Relaxed point defects in CdZn4Se5 (I-4)

Each is one defect in a periodic cell, named by the atoms that it adds and removes. Nearby atoms may have rearranged, and its site needn't be the most stable one. Unless it was free, the lattice is the bulk crystal's, which may come from another functional.

One Cd vacancy (Cd5Se30Zn24), relaxed in r2SCAN+rVV10:
59
Lattice="4.5251 4.5251 8.6064 -4.5251 -4.5251 8.6064 9.0501 -9.0501 17.2128" pbc="T T T"
Se 0.966 -1.906 4.188
Cd 0 0 5.722
Se 3.552 -2.621 7.071
Se 1.893 0.98 7.267
Cd 4.525 -4.525 8.605
Zn 2.73 -0.885 8.606
Zn -0.989 -2.804 8.66
Se 0.931 -1.914 9.934
Se -2.805 -3.654 10.006
Se 4.517 0.016 10.034
Zn -1.821 -5.349 11.411
Zn 3.595 1.856 11.412
Zn 1.76 -3.62 11.478
Zn 5.401 -1.755 11.483
Cd 0 0 11.495
Se 5.516 -6.441 12.832
Se 3.534 -2.609 12.832
Se -0.031 -4.491 12.911
Se 1.915 0.983 13.001
Zn 0.884 -6.275 14.334
Cd 4.525 -4.525 14.342
Zn 6.28 0.9 14.341
Zn -0.835 -2.692 14.416
Zn 2.66 -0.912 14.406
Se 8.193 -7.359 15.822
Se 0.858 -1.691 15.822
Se 4.514 -0.012 15.781
Se 2.599 -5.452 15.881
Se 6.451 -3.598 15.881
Zn 7.333 -5.533 17.143
Zn 1.717 -3.517 17.143
Zn 3.625 -7.256 17.212
Zn 5.425 -1.794 17.212
Se 5.501 -6.43 18.547
Se 3.549 -2.62 18.547
Se 9.058 -4.541 18.64
Se 1.897 -8.078 18.757
Se 7.154 -0.972 18.757
Zn 6.346 -8.227 20.017
Zn 9.98 -6.381 20.018
Zn 2.765 -9.955 20.084
Cd 4.525 -4.525 20.068
Zn 8.174 -2.77 20.09
Se 8.084 -7.144 21.401
Se 4.556 -9.084 21.517
Se 2.626 -5.496 21.618
Se 6.425 -3.554 21.618
Zn 3.641 -7.3 22.941
Zn 7.295 -5.425 22.948
Zn 5.36 -10.884 23.022
Zn 10.915 -3.613 23.012
Se 5.498 -6.429 24.284
Se 9.061 -4.513 24.387
Se 7.157 -10.03 24.48
Zn 6.32 -8.165 25.818
Zn 10.039 -6.246 25.873
Se 8.119 -7.136 27.147
Se 11.855 -5.397 27.219
Se 7.135 -10.034 30.214
